Relaxed surfaces of MnCoGa (I4mm)

Miller indices refer to the conventional cell with roughly a = 3.1 Å, c = 8.2 Å. A slab's termination, or an adsorbate's site, needn't be the most stable one. Unless it was free, the lattice is the bulk crystal's, which may come from another functional.

A (001) slab (3 Co, 3 Ga and 3 Mn atoms, net moment 15.1 μB), relaxed in RPBE with the first 5 atoms held:
9
Lattice="3.1094 0 0 0 3.1094 0 0 0 25.2776" pbc="T T F"
Ga 0 0 5.905
Co 1.555 1.555 7.244
Mn 0 0 8.563
Ga 1.555 1.555 10.055
Co 0 0 11.388
Mn 1.555 1.555 12.737
Ga 0 0 14.212
Co 1.555 1.555 15.524
Mn 0 0 16.909

A (001) slab with CH3 added as an adsorbate (1 C, 12 Co, 12 Ga, 3 H and 12 Mn atoms, net moment 59.5 μB), relaxed in RPBE with the first 20 atoms held:
40
Lattice="6.2188 0 0 0 6.2188 0 0 0 25.2776" pbc="T T F"
Mn 0 0 5.882
Mn 3.109 0 5.882
Mn 0 3.109 5.882
Mn 3.109 3.109 5.882
Co 1.555 1.555 7.267
Co 4.664 1.555 7.267
Co 1.555 4.664 7.267
Co 4.664 4.664 7.267
Ga 0 0 8.578
Ga 3.109 0 8.578
Ga 0 3.109 8.578
Ga 3.109 3.109 8.578
Mn 1.555 1.555 10.055
Mn 4.664 1.555 10.055
Mn 1.555 4.664 10.055
Mn 4.664 4.664 10.055
Co 0 0 11.39
Co 3.109 0 11.39
Co 0 3.109 11.39
Co 3.109 3.109 11.39
Ga 1.545 1.546 12.719
Ga 4.673 1.545 12.719
Ga 1.545 4.673 12.719
Ga 4.673 4.674 12.718
Mn 3.109 0 14.179
Mn 3.11 3.11 14.185
Mn 6.217 3.11 14.179
Mn 0 0 14.278
Co 4.666 1.55 15.511
Co 1.551 1.553 15.507
Co 1.55 4.666 15.508
Co 4.667 4.67 15.511
Ga 3.109 3.109 16.828
Ga 6.213 3.109 16.8
Ga 3.104 6.217 16.8
Ga 0 0.001 17.043
C 0.015 0.01 19.068
H 5.21 0.111 19.45
H 0.619 0.853 19.43
H 0.448 5.292 19.441

A (001) slab (12 Co, 12 Ga and 12 Mn atoms, net moment 60.2 μB), relaxed in RPBE with the first 20 atoms held:
36
Lattice="6.2188 0 0 0 6.2188 0 0 0 25.2776" pbc="T T F"
Mn 0 0 5.882
Mn 3.109 0 5.882
Mn 0 3.109 5.882
Mn 3.109 3.109 5.882
Co 1.555 1.555 7.267
Co 4.664 1.555 7.267
Co 1.555 4.664 7.267
Co 4.664 4.664 7.267
Ga 0 0 8.578
Ga 3.109 0 8.578
Ga 0 3.109 8.578
Ga 3.109 3.109 8.578
Mn 1.555 1.555 10.055
Mn 4.664 1.555 10.055
Mn 1.555 4.664 10.055
Mn 4.664 4.664 10.055
Co 0 0 11.39
Co 3.109 0 11.39
Co 0 3.109 11.39
Co 3.109 3.109 11.39
Ga 1.554 1.555 12.714
Ga 4.664 1.555 12.714
Ga 1.555 4.664 12.714
Ga 4.664 4.664 12.714
Mn -0.001 0 14.207
Mn 3.11 0 14.208
Mn 0 3.11 14.208
Mn 3.11 3.11 14.21
Co 1.554 1.554 15.525
Co 4.665 1.554 15.526
Co 1.554 4.665 15.525
Co 4.665 4.665 15.526
Ga 0 0 16.869
Ga 3.109 0 16.867
Ga 0 3.11 16.867
Ga 3.109 3.11 16.867
